Relaxed structures from a DFT study of these cases:
- tetrakis(dimethylamido)hafnium adsorbed on a full inhibitor layer of trimethoxy(phenyl)silane (bound by SiPh(OMe)3 + H* → SiC8H11O2* + CH4O; 2.1 per nm²) on amorphous SiO2 with 4.1 OH per nm²
- the reaction O-H* + Hf(NMe2)4 → O-Hf(NMe2)3* + HNMe2 (Hf(NMe2)4 = tetrakis(dimethylamido)hafnium) at a full inhibitor layer of trimethoxy(phenyl)silane (bound by SiPh(OMe)3 + H* → SiC8H11O2* + CH4O; 2.1 per nm²) on amorphous SiO2 with 4.1 OH per nm²
- the reaction O-[C8H11O2Si]* + Hf(NMe2)4 → O-Hf(NMe2)3* + [C8H11O2Si]NMe2 (Hf(NMe2)4 = tetrakis(dimethylamido)hafnium) at a full inhibitor layer of trimethoxy(phenyl)silane (bound by SiPh(OMe)3 + H* → SiC8H11O2* + CH4O; 2.1 per nm²) on amorphous SiO2 with 4.1 OH per nm²
- tetrakis(dimethylamido)hafnium adsorbed on a full inhibitor layer of trimethoxy(phenyl)silane (bound by SiPh(OMe)3 + H* → SiC8H11O2* + CH4O; 2.1 per nm²), less one molecule per cell, on amorphous SiO2 with 4.1 OH per nm²
- the reaction O-H* + Hf(NMe2)4 → O-Hf(NMe2)3* + HNMe2 (Hf(NMe2)4 = tetrakis(dimethylamido)hafnium) at a full inhibitor layer of trimethoxy(phenyl)silane (bound by SiPh(OMe)3 + H* → SiC8H11O2* + CH4O; 2.1 per nm²), less one molecule per cell, on amorphous SiO2 with 4.1 OH per nm²
- the reaction O-[C8H11O2Si]* + Hf(NMe2)4 → O-Hf(NMe2)3* + [C8H11O2Si]NMe2 (Hf(NMe2)4 = tetrakis(dimethylamido)hafnium) at a full inhibitor layer of trimethoxy(phenyl)silane (bound by SiPh(OMe)3 + H* → SiC8H11O2* + CH4O; 2.1 per nm²), less one molecule per cell, on amorphous SiO2 with 4.1 OH per nm²

They can include metastable forms and reference structures, such as a clean host or a free molecule. Learned potentials proposed many of the starting structures, and made any amorphous part.

A slab (C32H66HfN4O66Si32), relaxed in r2SCAN+rVV10 with the first 34 atoms held:
201
Lattice="12.0481 0 0 -0.1842 12.0409 0 0 0 32.5" pbc="T T F"
H 6.495 8.504 6
H 1.397 2.37 6.221
H 5.891 4.253 6.189
H 11.44 11.547 6.236
O 0.269 11.591 6.618
O 0.771 2.226 6.933
O 8.161 3.645 7.092
H 10.633 4.226 7.212
Si 6.606 3.958 7.436
Si 6.571 8.685 7.449
Si 0.771 0.764 7.654
O 7.192 10.182 7.744
H 2.94 4.14 7.884
Si 9.444 3.98 8.027
O 5.941 2.668 8.148
O 7.549 7.546 8.092
O 5.076 8.57 8.086
O 2.237 0.405 8.21
O 6.488 5.182 8.481
O 9.145 0.083 8.704
O 11.695 0.874 8.784
O 9.067 5.368 8.81
O 3.884 10.753 8.875
O 9.703 2.679 8.951
Si 7.654 6.183 8.968
Si 7.948 10.878 9.001
Si 3.326 0.06 9.347
Si 10.2 1.178 9.301
Si 4.285 9.267 9.312
O 8.806 9.659 9.647
O 2.968 8.441 9.835
O 6.863 11.426 10.101
O 5.329 9.28 10.562
O 2.308 11.819 10.685
Si 3.006 4.297 9.332
O 3.013 5.892 9.466
O 4.474 1.164 9.664
Si 5.362 2.519 9.663
O 4.371 3.741 9.992
O 1.79 3.603 10.156
O 7.308 6.466 10.519
Si 2.852 7.024 10.576
O 6.549 2.663 10.777
O 10.336 1.079 10.905
Si 9.208 9.476 11.212
O 1.41 6.794 11.282
O 10.704 9.994 11.449
O 11.738 3.231 11.588
O 4.135 7.034 11.583
Si 1.306 3.312 11.678
O 9.011 7.967 11.731
Si 7.107 11.472 11.714
O 9.064 3.149 11.877
Si 4.968 8.407 11.918
O 7.937 0.867 12
Si 10.479 2.299 11.959
Si 7.585 2.427 11.999
Si 7.659 7.101 11.961
Si 2.01 0.297 12.133
O 8.2 10.369 12.093
O 1.995 1.933 12.222
O 0.313 11.849 12.311
O 6.402 7.981 12.519
O 1.685 4.58 12.646
Si 1.154 6.127 12.743
Si 11.451 10.599 12.745
O 3.966 9.265 12.844
O 5.889 11.3 12.766
O 7.943 5.965 13.052
O 0.338 9.381 13.249
O 11.681 6.165 13.307
O 2.728 11.621 13.275
O 10.752 1.774 13.457
O 7.038 2.773 13.485
H 9.264 3.913 13.597
H 4.405 5.572 13.628
O 1.929 7.161 13.743
O 10.395 11.205 13.822
Si 3.361 10.279 13.951
Si 1.151 8.486 14.329
Si 5.951 11.313 14.426
Si 10.223 0.624 14.469
O 9.287 4.279 14.492
Si 8.549 5.719 14.536
C 4.354 5.148 14.631
O 8.644 0.897 14.662
H 5.006 4.268 14.671
Si 7.344 1.869 14.838
H 3.331 4.84 14.847
O 6.128 0.801 14.939
Si 11.275 6.532 14.868
O 9.689 6.823 14.913
O 2.294 9.48 14.886
O 4.544 10.709 14.938
H 0.938 2.914 14.996
O 7.1 10.358 15.008
O 0.029 7.89 15.333
H 7.962 10.649 15.338
H 2.602 2.496 15.47
O 7.404 5.819 15.644
O 4.738 6.143 15.585
C 1.604 2.728 15.845
O 11.72 5.326 15.815
O 10.911 0.733 15.924
O 7.493 2.694 16.178
H 0.914 11.322 16.2
H 5.198 8.771 16.294
H 1.218 1.877 16.409
Si 6.049 5.966 16.522
H 6.941 3.418 16.552
O 9.576 10.595 16.597
O 1.703 3.877 16.685
H 8.625 8.789 16.808
H 9.533 3.519 17.024
H 2.688 6.691 17.036
H 0.71 9.792 17.096
Si 0.404 4.738 17.152
C 0.845 10.871 17.194
H 4.779 2.882 17.316
O 6.025 4.517 17.308
C 5.636 8.647 17.276
C 9.354 9.39 17.348
Si 10.413 11.854 17.252
H 10.288 8.83 17.439
H 7.727 0.3 17.526
H 3.947 4.424 17.59
C 6.117 7.395 17.676
H 1.777 11.059 17.729
C 4.852 3.856 17.807
H 9.742 5.094 17.822
H 5.332 10.705 17.796
O 11.384 3.791 17.925
C 9.973 4.023 17.883
C 2.083 6.919 17.911
O 11.82 11.436 17.943
C 5.707 9.742 18.129
C 0.973 6.123 18.231
H 8.962 9.618 18.342
C 8.196 0.678 18.428
H 2.97 1.815 18.417
H 3.301 8.597 18.458
C 9.585 0.592 18.58
C 2.433 8.001 18.71
H 9.536 3.62 18.797
H 1.268 1.815 18.912
H 4.947 3.712 18.885
C 6.675 7.271 18.955
C 2.278 2.129 19.216
H 2.28 3.225 19.234
H 6.327 1.315 19.278
H 7.054 6.31 19.287
C 7.401 1.239 19.419
C 0.226 6.454 19.369
C 6.247 9.599 19.402
H 11.418 5.844 19.642
C 10.157 1.06 19.769
H 4.391 5.759 19.762
C 1.672 8.318 19.83
C 6.73 8.361 19.816
H 3.249 11.796 19.778
H 11.23 0.989 19.909
H 6.303 10.453 20.067
C 0.567 7.545 20.161
H 1.53 11.761 20.201
H 1.947 9.168 20.446
C 2.688 0.143 20.494
N 2.654 1.588 20.505
H 2.803 5.452 20.478
C 7.987 1.704 20.591
C 3.866 5.571 20.709
C 9.363 1.604 20.771
H 6.422 4.585 20.845
H 7.153 8.246 20.807
H -0.028 7.788 21.034
H 3.971 6.488 21.311
H 7.374 2.142 21.368
N 4.383 4.412 21.411
H 0.031 2.606 21.509
H 2.757 11.795 21.484
H 11.614 4.311 21.598
H 9.814 1.958 21.69
C 5.779 4.576 21.741
Hf 3.122 2.898 21.994
H 5.292 1.206 22.07
C 0.039 3.486 22.153
H 5.96 5.524 22.274
H 6.126 3.766 22.389
N 1.393 3.808 22.539
H 1.056 5.882 22.803
H 11.454 3.279 23.03
C 5.094 1.097 23.147
H 4.966 0.02 23.335
C 1.464 5.013 23.341
N 3.922 1.858 23.535
H 2.504 5.246 23.597
H 6.002 1.422 23.679
H 0.904 4.911 24.282
C 3.589 1.695 24.93
H 3.384 0.643 25.177
H 2.699 2.277 25.175
H 4.406 2.028 25.586

A slab (C32H66HfN4O66Si32), relaxed in r2SCAN+rVV10 with the first 34 atoms held:
201
Lattice="12.0481 0 0 -0.1842 12.0409 0 0 0 32.5" pbc="T T F"
H 6.495 8.504 6
H 1.397 2.37 6.221
H 5.891 4.253 6.189
H 11.44 11.547 6.236
O 0.269 11.591 6.618
O 0.771 2.226 6.933
O 8.161 3.645 7.092
H 10.633 4.226 7.212
Si 6.606 3.958 7.436
Si 6.571 8.685 7.449
Si 0.771 0.764 7.654
O 7.192 10.182 7.744
H 2.94 4.14 7.884
Si 9.444 3.98 8.027
O 5.941 2.668 8.148
O 7.549 7.546 8.092
O 5.076 8.57 8.086
O 2.237 0.405 8.21
O 6.488 5.182 8.481
O 9.145 0.083 8.704
O 11.695 0.874 8.784
O 9.067 5.368 8.81
O 3.884 10.753 8.875
O 9.703 2.679 8.951
Si 7.654 6.183 8.968
Si 7.948 10.878 9.001
Si 3.326 0.06 9.347
Si 10.2 1.178 9.301
Si 4.285 9.267 9.312
O 8.806 9.659 9.647
O 2.968 8.441 9.835
O 6.863 11.426 10.101
O 5.329 9.28 10.562
O 2.308 11.819 10.685
Si 3.002 4.295 9.33
O 3.01 5.891 9.463
O 4.47 1.164 9.661
Si 5.359 2.519 9.663
O 4.367 3.742 9.99
O 1.787 3.602 10.155
O 7.3 6.466 10.514
Si 2.853 7.023 10.572
O 6.529 2.651 10.785
O 10.353 1.102 10.906
Si 9.193 9.472 11.215
O 1.412 6.794 11.281
O 10.691 9.984 11.455
O 11.73 3.269 11.592
O 4.134 7.035 11.582
Si 1.296 3.314 11.675
O 9.002 7.962 11.739
Si 7.105 11.492 11.711
O 9.041 3.17 11.785
Si 10.448 2.353 11.947
Si 4.978 8.4 11.918
O 7.945 0.877 12.01
Si 7.595 2.448 11.989
Si 7.663 7.073 11.959
Si 2.004 0.294 12.13
O 8.18 10.365 12.099
O 1.974 1.929 12.222
O 0.314 11.829 12.322
O 6.405 7.95 12.526
O 1.704 4.578 12.645
Si 1.172 6.122 12.74
Si 11.436 10.591 12.749
O 5.876 11.332 12.755
O 3.991 9.264 12.858
O 7.967 5.905 13.015
O 11.703 6.15 13.316
O 0.306 9.366 13.274
O 2.73 11.619 13.27
O 10.738 1.798 13.437
O 7.047 2.782 13.48
H 4.398 5.636 13.617
O 1.94 7.165 13.738
O 10.365 11.21 13.808
Si 3.368 10.282 13.95
Si 1.155 8.48 14.331
Si 10.234 0.642 14.446
Si 5.936 11.34 14.411
O 9.301 4.247 14.486
Si 8.563 5.691 14.499
C 4.353 5.216 14.621
O 8.657 0.898 14.68
H 5.001 4.333 14.658
Si 7.363 1.883 14.824
H 3.33 4.915 14.847
O 6.138 0.823 14.938
Si 11.265 6.542 14.854
O 9.68 6.834 14.851
O 2.296 9.48 14.878
H 8.013 10.555 14.901
O 4.538 10.734 14.946
H 0.891 2.931 14.972
O 7.076 10.369 15.007
H 9.813 4.025 15.27
O 0.051 7.862 15.35
H 2.586 2.581 15.378
O 7.405 5.82 15.592
O 4.751 6.212 15.572
C 1.597 2.781 15.795
O 11.597 5.308 15.836
O 10.973 0.759 15.878
O 7.537 2.72 16.166
H 1.185 11.538 16.17
H 1.268 1.926 16.387
H 5.235 8.832 16.374
H 6.921 3.392 16.538
Si 6.072 6.001 16.487
O 1.691 3.945 16.618
O 9.961 10.502 16.62
H 8.874 8.788 16.902
H 2.735 6.639 17.032
Si 0.391 4.764 17.138
H 0.968 10.018 17.074
H 4.147 3.646 17.227
C 1.107 11.096 17.169
Si 10.618 11.871 17.227
O 6.02 4.551 17.275
C 5.712 8.672 17.333
H 7.911 0.182 17.412
C 9.639 9.365 17.423
H 9.457 3.209 17.646
H 10.528 8.744 17.564
H 9.72 4.968 17.694
C 6.192 7.402 17.671
H 2.036 11.285 17.708
O 11.427 3.767 17.93
C 4.841 4.085 17.945
C 2.094 6.934 17.859
H 5.465 10.716 17.931
O 0.033 11.673 17.905
C 10.033 4.006 18.118
C 0.95 6.186 18.17
C 5.837 9.737 18.217
C 8.328 0.552 18.343
H 3.313 8.628 18.351
H 9.246 9.665 18.399
C 9.714 0.527 18.543
H 3.054 1.833 18.47
H 4.336 4.902 18.464
C 2.422 8.064 18.599
H 5.143 3.339 18.679
H 1.32 1.927 18.824
C 6.804 7.229 18.92
H 6.403 1.063 19.147
C 2.314 2.217 19.191
H 2.367 3.311 19.162
H 9.813 4.006 19.189
H 7.183 6.252 19.203
C 0.152 6.607 19.242
C 7.474 1.039 19.324
H 11.312 6.042 19.507
C 6.433 9.546 19.458
C 1.614 8.47 19.656
C 10.22 0.978 19.768
C 6.916 8.289 19.81
H 11.291 0.956 19.945
C 0.477 7.739 19.98
H 3.178 11.886 19.974
H 4.265 6.201 20.094
H 6.534 10.379 20.145
H 1.872 9.356 20.225
H 1.424 11.908 20.213
C 7.993 1.481 20.535
N 2.559 1.727 20.532
C 2.555 0.282 20.59
H 6.155 4.606 20.634
C 9.365 1.442 20.76
H 7.381 8.138 20.778
H 11.892 8.053 20.802
H 2.695 5.917 20.855
C 3.774 5.886 21.026
H 11.851 3.199 21.093
H 7.329 1.85 21.308
N 4.197 4.566 21.45
C 5.632 4.499 21.598
H 11.539 4.882 21.552
H 2.509 11.977 21.617
H 9.768 1.776 21.709
H 4.02 6.655 21.777
C 11.881 3.905 21.926
Hf 2.909 3.07 22.021
H 5.937 3.542 22.032
H 5.039 1.237 22.225
H 6.013 5.292 22.261
N 1.166 3.99 22.469
H 11.152 3.578 22.684
H 1.023 6.008 23.099
C 4.82 1.222 23.302
C 1.288 5.014 23.488
H 4.651 0.168 23.572
N 3.669 2.048 23.604
H 5.728 1.556 23.829
H 2.322 5.077 23.854
H 0.647 4.811 24.359
C 3.312 2.007 25.003
H 2.44 2.636 25.191
H 3.065 0.985 25.329
H 4.132 2.362 25.645

A slab (C32H66HfN4O66Si32), relaxed in r2SCAN+rVV10 with the first 34 atoms held:
201
Lattice="12.0481 0 0 -0.1842 12.0409 0 0 0 32.5" pbc="T T F"
H 6.495 8.504 6
H 1.397 2.37 6.221
H 5.891 4.253 6.189
H 11.44 11.547 6.236
O 0.269 11.591 6.618
O 0.771 2.226 6.933
O 8.161 3.645 7.092
H 10.633 4.226 7.212
Si 6.606 3.958 7.436
Si 6.571 8.685 7.449
Si 0.771 0.764 7.654
O 7.192 10.182 7.744
H 2.94 4.14 7.884
Si 9.444 3.98 8.027
O 5.941 2.668 8.148
O 7.549 7.546 8.092
O 5.076 8.57 8.086
O 2.237 0.405 8.21
O 6.488 5.182 8.481
O 9.145 0.083 8.704
O 11.695 0.874 8.784
O 9.067 5.368 8.81
O 3.884 10.753 8.875
O 9.703 2.679 8.951
Si 7.654 6.183 8.968
Si 7.948 10.878 9.001
Si 3.326 0.06 9.347
Si 10.2 1.178 9.301
Si 4.285 9.267 9.312
O 8.806 9.659 9.647
O 2.968 8.441 9.835
O 6.863 11.426 10.101
O 5.329 9.28 10.562
O 2.308 11.819 10.685
Si 2.993 4.295 9.332
O 2.996 5.891 9.471
O 4.472 1.164 9.664
Si 5.356 2.522 9.661
O 4.359 3.741 9.99
O 1.776 3.598 10.155
O 7.306 6.467 10.517
Si 2.849 7.026 10.579
O 6.532 2.668 10.778
O 10.359 1.107 10.906
Si 9.206 9.473 11.21
O 1.413 6.804 11.301
O 10.709 9.983 11.428
O 11.735 3.262 11.622
O 4.135 7.036 11.583
Si 1.301 3.315 11.681
O 9.015 7.964 11.734
Si 7.118 11.486 11.714
O 9.048 3.17 11.81
Si 4.98 8.4 11.918
O 7.956 0.879 11.97
Si 10.453 2.342 11.963
Si 7.6 2.444 11.974
Si 7.673 7.081 11.96
Si 2.013 0.301 12.13
O 8.201 10.37 12.096
O 1.99 1.934 12.225
O 0.321 11.841 12.313
O 6.41 7.957 12.523
O 1.716 4.579 12.645
Si 11.466 10.579 12.72
Si 1.176 6.12 12.756
O 5.913 11.336 12.792
O 3.993 9.269 12.855
O 7.979 5.925 13.027
O 0.362 9.36 13.211
O 11.71 6.138 13.337
O 2.74 11.626 13.269
O 10.73 1.763 13.447
O 7.027 2.735 13.469
H 4.307 5.603 13.605
O 1.949 7.157 13.758
O 10.405 11.167 13.802
Si 3.368 10.286 13.947
Si 1.164 8.488 14.316
Si 10.224 0.588 14.428
Si 5.952 11.314 14.45
H 5.068 4.304 14.543
Si 8.554 5.725 14.525
O 8.633 0.828 14.62
O 9.285 4.289 14.627
C 4.343 5.126 14.584
Si 7.362 1.827 14.794
H 3.36 4.724 14.832
O 9.689 6.855 14.845
Si 11.273 6.557 14.871
O 2.295 9.49 14.879
O 4.538 10.722 14.949
O 6.134 0.798 15.008
H 0.788 2.961 15.009
O 7.075 10.338 15.049
O 0.03 7.916 15.323
H 7.977 10.596 15.281
H 2.475 2.535 15.39
H 8.982 3.745 15.373
O 7.377 5.89 15.601
O 4.696 6.104 15.569
C 1.493 2.746 15.819
O 10.889 0.692 15.898
O 11.671 5.389 15.887
O 7.642 2.732 16.089
H 0.918 11.308 16.225
H 5.192 8.751 16.299
H 1.137 1.87 16.366
H 7.008 3.376 16.504
Si 6.023 5.944 16.484
O 9.595 10.521 16.557
O 1.624 3.861 16.703
H 8.797 8.637 16.655
H 2.628 6.704 17.059
H 0.681 9.774 17.107
O 6.051 4.459 17.218
Si 0.356 4.75 17.195
C 0.824 10.851 17.216
Si 10.385 11.804 17.217
H 4.767 2.847 17.268
C 5.593 8.601 17.294
C 9.322 9.33 17.311
H 7.672 0.073 17.466
H 3.986 4.404 17.603
H 9.667 5.026 17.566
H 10.258 8.871 17.644
C 6.052 7.337 17.683
H 9.328 3.296 17.821
C 4.889 3.812 17.767
H 5.285 10.649 17.846
H 1.745 11.03 17.771
O 11.32 3.795 17.945
O 11.786 11.424 17.943
C 2.065 6.896 17.97
C 9.95 4.134 18.138
H 8.692 9.554 18.176
C 5.642 9.677 18.172
C 8.113 0.543 18.341
H 3.026 1.611 18.337
C 0.968 6.09 18.307
C 9.505 0.548 18.501
H 3.31 8.551 18.527
H 1.327 1.678 18.837
H 5.037 3.65 18.837
C 2.454 7.944 18.795
C 6.563 7.183 18.977
H 6.205 1.13 19.144
C 2.348 1.965 19.132
H 2.39 3.06 19.13
H 9.763 4.32 19.199
C 7.282 1.132 19.287
H 6.929 6.212 19.299
C 0.279 6.372 19.494
C 6.138 9.504 19.459
C 10.042 1.132 19.654
H 3.217 11.59 19.744
H 11.117 1.137 19.796
H 11.483 5.755 19.784
H 4.392 5.639 19.879
C 6.598 8.254 19.863
C 1.749 8.216 19.963
H 6.175 10.344 20.144
H 1.498 11.642 20.171
C 0.659 7.429 20.314
N 2.705 1.433 20.429
C 7.836 1.719 20.419
H 2.789 5.206 20.487
C 2.49 12.028 20.451
C 9.214 1.71 20.607
H 2.056 9.038 20.599
C 3.827 5.389 20.787
H 6.987 8.115 20.865
H 6.429 4.621 21.089
H 7.195 2.184 21.157
H 0.108 7.635 21.224
H 3.829 6.292 21.418
H 2.73 11.652 21.45
H 9.641 2.161 21.495
N 4.379 4.248 21.492
H 0.09 2.217 21.604
H 11.622 3.913 21.611
C 5.73 4.504 21.934
H 5.315 0.944 21.964
Hf 3.156 2.675 21.981
C 0.067 3.127 22.207
H 5.792 5.429 22.531
N 1.407 3.505 22.59
H 6.096 3.685 22.559
H 0.974 5.563 22.842
C 5.141 0.819 23.043
H 11.479 2.938 23.087
H 4.818 11.782 23.218
C 1.426 4.717 23.383
N 3.992 1.589 23.472
H 6.067 1.121 23.558
H 2.454 5 23.633
H 0.874 4.594 24.327
C 3.687 1.407 24.87
H 3.466 0.354 25.104
H 2.814 2.002 25.145
H 4.526 1.712 25.514

A slab (C24H42O66Si32), relaxed in r2SCAN+rVV10 with the first 34 atoms held:
164
Lattice="12.0481 0 0 -0.1842 12.0409 0 0 0 30" pbc="T T F"
H 6.495 8.504 6
H 1.397 2.37 6.221
H 5.891 4.253 6.189
H 11.44 11.547 6.235
O 0.269 11.591 6.618
O 0.771 2.226 6.933
O 8.161 3.645 7.092
H 10.633 4.226 7.212
Si 6.606 3.958 7.436
Si 6.571 8.685 7.449
Si 0.771 0.764 7.654
O 7.192 10.182 7.744
H 2.94 4.14 7.884
Si 9.444 3.98 8.027
O 5.941 2.668 8.148
O 7.549 7.546 8.092
O 5.076 8.57 8.086
O 2.237 0.405 8.21
O 6.488 5.182 8.481
O 9.145 0.083 8.704
O 11.695 0.874 8.784
O 9.067 5.368 8.81
O 3.884 10.753 8.875
O 9.703 2.679 8.951
Si 7.654 6.183 8.968
Si 7.948 10.878 9.001
Si 3.326 0.06 9.346
Si 10.2 1.178 9.301
Si 4.285 9.267 9.312
O 8.806 9.659 9.647
O 2.968 8.441 9.835
O 6.863 11.426 10.101
O 5.329 9.28 10.562
O 2.308 11.819 10.685
Si 2.996 4.297 9.331
O 3.004 5.892 9.466
O 4.471 1.164 9.663
Si 5.355 2.521 9.66
O 4.362 3.741 9.99
O 1.78 3.604 10.156
O 7.311 6.462 10.519
Si 2.85 7.025 10.575
O 6.532 2.663 10.775
O 10.353 1.106 10.906
Si 9.203 9.476 11.211
O 1.411 6.799 11.29
O 10.702 9.993 11.435
O 11.731 3.265 11.605
O 4.135 7.034 11.581
Si 1.298 3.317 11.679
O 9.014 7.967 11.735
Si 7.114 11.487 11.713
O 9.043 3.173 11.806
Si 4.981 8.398 11.917
O 7.95 0.879 11.984
Si 10.45 2.348 11.955
Si 7.596 2.446 11.976
Si 7.676 7.079 11.962
Si 2.011 0.302 12.129
O 8.195 10.369 12.095
O 1.987 1.936 12.223
O 0.318 11.846 12.314
O 6.41 7.952 12.522
O 1.702 4.581 12.648
Si 1.165 6.123 12.748
Si 11.456 10.591 12.727
O 5.902 11.332 12.781
O 3.992 9.265 12.854
O 7.991 5.929 13.035
O 0.346 9.372 13.224
O 11.696 6.15 13.323
O 2.737 11.625 13.267
O 10.732 1.779 13.441
O 7.022 2.749 13.467
H 4.286 5.602 13.579
O 1.937 7.163 13.748
O 10.396 11.188 13.807
Si 3.366 10.284 13.944
Si 1.156 8.491 14.317
Si 10.225 0.613 14.432
Si 5.948 11.319 14.437
Si 8.553 5.715 14.535
O 8.639 0.863 14.64
H 5.022 4.318 14.555
O 9.272 4.272 14.637
C 4.318 5.157 14.572
Si 7.349 1.843 14.795
H 3.327 4.786 14.838
Si 11.281 6.548 14.869
O 9.694 6.833 14.875
O 2.293 9.49 14.876
O 4.539 10.72 14.944
O 6.128 0.803 14.988
O 7.085 10.355 15.031
H 0.829 2.912 15.135
O 0.028 7.911 15.326
H 7.975 10.632 15.287
H 8.975 3.748 15.399
H 2.515 2.526 15.549
O 4.7 6.159 15.522
O 7.371 5.875 15.608
O 10.906 0.726 15.893
O 11.723 5.367 15.854
C 1.523 2.725 15.96
O 7.591 2.745 16.101
H 0.935 11.322 16.216
H 5.296 8.799 16.254
H 1.176 1.853 16.516
H 6.932 3.363 16.505
Si 6.005 5.969 16.464
O 9.588 10.581 16.59
H 8.798 8.694 16.697
O 1.62 3.855 16.828
H 2.604 6.735 16.994
H 0.693 9.801 17.115
O 5.971 4.489 17.207
Si 0.35 4.786 17.222
C 0.84 10.878 17.212
Si 10.408 11.858 17.226
C 5.65 8.636 17.263
C 9.349 9.381 17.339
H 7.709 0.141 17.524
H 9.654 5.13 17.5
H 4.626 2.985 17.614
H 10.297 8.92 17.628
H 3.925 4.609 17.656
C 6.038 7.355 17.67
H 9.278 3.418 17.812
H 5.412 10.696 17.8
H 1.764 11.056 17.763
C 4.808 4.02 17.907
C 2.056 6.956 17.907
O 11.81 11.464 17.938
O 11.272 3.889 17.98
C 9.904 4.258 18.114
C 5.712 9.711 18.14
H 8.755 9.592 18.231
C 0.959 6.168 18.282
C 8.165 0.629 18.38
H 3.316 8.62 18.393
C 9.558 0.637 18.513
C 2.463 8.026 18.693
H 4.989 4.069 18.982
C 6.482 7.177 18.986
H 6.274 1.23 19.204
H 9.686 4.491 19.159
C 7.352 1.237 19.329
H 6.79 6.192 19.324
C 6.15 9.518 19.446
C 0.286 6.491 19.467
C 10.117 1.253 19.64
H 11.193 1.267 19.761
H 11.491 5.887 19.786
C 6.532 8.249 19.87
C 1.774 8.337 19.861
H 6.203 10.357 20.13
C 0.684 7.569 20.249
C 7.924 1.85 20.438
H 2.09 9.179 20.466
C 9.306 1.851 20.595
H 6.871 8.096 20.888
H 7.293 2.322 21.182
H 0.148 7.807 21.16
H 9.751 2.325 21.463

A slab (C24H42O66Si32), relaxed in r2SCAN+rVV10 with the first 34 atoms held:
164
Lattice="12.0481 0 0 -0.1842 12.0409 0 0 0 30" pbc="T T F"
H 6.495 8.504 6
H 1.397 2.37 6.221
H 5.891 4.253 6.189
H 11.44 11.547 6.236
O 0.269 11.591 6.618
O 0.771 2.226 6.933
O 8.161 3.645 7.092
H 10.633 4.226 7.212
Si 6.606 3.958 7.436
Si 6.571 8.685 7.449
Si 0.771 0.764 7.654
O 7.192 10.182 7.744
H 2.94 4.14 7.884
Si 9.444 3.98 8.027
O 5.941 2.668 8.148
O 7.549 7.546 8.092
O 5.076 8.57 8.086
O 2.237 0.405 8.21
O 6.488 5.182 8.481
O 9.145 0.083 8.704
O 11.695 0.874 8.784
O 9.067 5.368 8.81
O 3.884 10.753 8.875
O 9.703 2.679 8.951
Si 7.654 6.183 8.968
Si 7.948 10.878 9.001
Si 3.326 0.06 9.346
Si 10.2 1.178 9.301
Si 4.285 9.267 9.312
O 8.806 9.659 9.647
O 2.968 8.441 9.835
O 6.863 11.426 10.101
O 5.329 9.28 10.562
O 2.308 11.819 10.685
Si 3.017 4.295 9.331
O 3.008 5.888 9.476
O 4.475 1.164 9.663
Si 5.369 2.515 9.67
O 4.387 3.746 9.994
O 1.805 3.582 10.142
O 7.308 6.466 10.517
Si 2.841 7.026 10.58
O 6.548 2.632 10.801
O 10.333 1.076 10.902
Si 9.194 9.479 11.216
O 1.392 6.796 11.281
O 10.674 10.024 11.47
O 11.744 3.24 11.556
O 4.125 7.039 11.586
Si 1.314 3.308 11.664
O 9.009 7.969 11.74
Si 7.088 11.482 11.707
Si 10.487 2.308 11.941
O 9.065 3.146 11.866
Si 4.964 8.406 11.924
O 7.952 0.851 12.042
Si 7.594 2.416 12.026
Si 7.659 7.091 11.959
Si 2.011 0.297 12.137
O 8.159 10.348 12.109
O 1.995 1.933 12.222
O 0.308 11.859 12.32
O 6.404 7.971 12.518
O 1.705 4.582 12.62
Si 1.154 6.121 12.745
O 5.843 11.324 12.72
Si 11.437 10.621 12.764
O 3.977 9.268 12.86
O 7.957 5.944 13.034
O 0.315 9.394 13.253
O 2.734 11.616 13.266
O 10.774 1.794 13.432
O 11.702 6.081 13.362
O 7.077 2.769 13.52
H 9.32 3.88 13.598
H 5.515 5.138 13.607
H 3.78 5.479 13.678
O 1.919 7.183 13.722
O 10.364 11.228 13.835
Si 3.359 10.284 13.963
C 4.649 5.22 14.269
Si 1.142 8.504 14.328
H 7.88 10.213 14.266
Si 5.939 11.303 14.38
Si 10.286 0.673 14.496
O 9.35 4.27 14.481
Si 8.582 5.694 14.512
O 8.736 0.988 14.78
H 4.483 4.252 14.752
O 6.186 0.771 14.925
Si 7.374 1.871 14.889
Si 11.279 6.52 14.898
O 9.693 6.826 14.88
O 2.286 9.489 14.889
O 7.143 10.348 14.872
O 4.546 10.725 14.946
H 0.896 2.96 15.203
O 4.844 6.256 15.238
O 0.025 7.884 15.31
H 2.14 4.216 15.406
O 7.45 5.754 15.63
H 9.876 9.346 15.613
O 11.119 0.79 15.861
C 1.678 3.338 15.867
H 2.429 2.559 15.995
O 11.685 5.412 15.971
O 7.41 2.712 16.233
Si 6.025 6.055 16.334
H 6.767 3.392 16.521
O 1.44 0.092 16.577
C 10.054 9.789 16.591
O 11.379 10.315 16.636
H 4.343 8.507 16.751
H 9.291 10.553 16.776
Si 11.738 11.878 16.926
H 3.437 0.102 16.986
H 10.148 3.049 16.952
O 1.141 3.65 17.149
O 5.802 4.628 17.136
H 9.945 9.006 17.345
H 2.453 10.587 17.275
H 3.732 4.758 17.382
Si 0.137 4.906 17.443
C 6.136 7.522 17.43
C 5.203 8.564 17.409
C 2.345 11.671 17.364
H 9.028 4.309 17.489
H -0.101 7.905 17.694
C 9.84 3.654 17.807
C 4.616 4.362 17.886
H 4.514 3.282 17.988
C 5.384 9.686 18.208
H 4.666 10.496 18.17
O 10.915 4.439 18.329
H 7.985 6.834 18.313
C 7.244 7.628 18.285
C 1.001 6.203 18.443
C 0.656 7.559 18.387
H 2.212 11.937 18.418
H 9.482 2.992 18.595
C 11.516 0.259 18.681
H 0.497 2.148 18.651
H 4.693 4.817 18.875
C 6.49 9.78 19.045
C 7.418 8.745 19.089
H 0.997 9.538 19.137
H 10.246 10.478 19.087
C 1.288 8.495 19.197
C 11.963 1.458 19.25
H 2.266 4.77 19.433
C 1.991 5.818 19.356
C 10.588 11.426 19.486
H 8.279 8.811 19.745
H 6.633 10.662 19.659
C 2.283 8.094 20.08
C 2.631 6.751 20.162
C 11.657 1.785 20.565
H 2.785 8.824 20.703
C 10.283 11.749 20.803
H 3.402 6.432 20.855
H 11.996 2.728 20.977
C 10.905 0.912 21.342
H 9.707 11.06 21.409
H 10.662 1.167 22.366
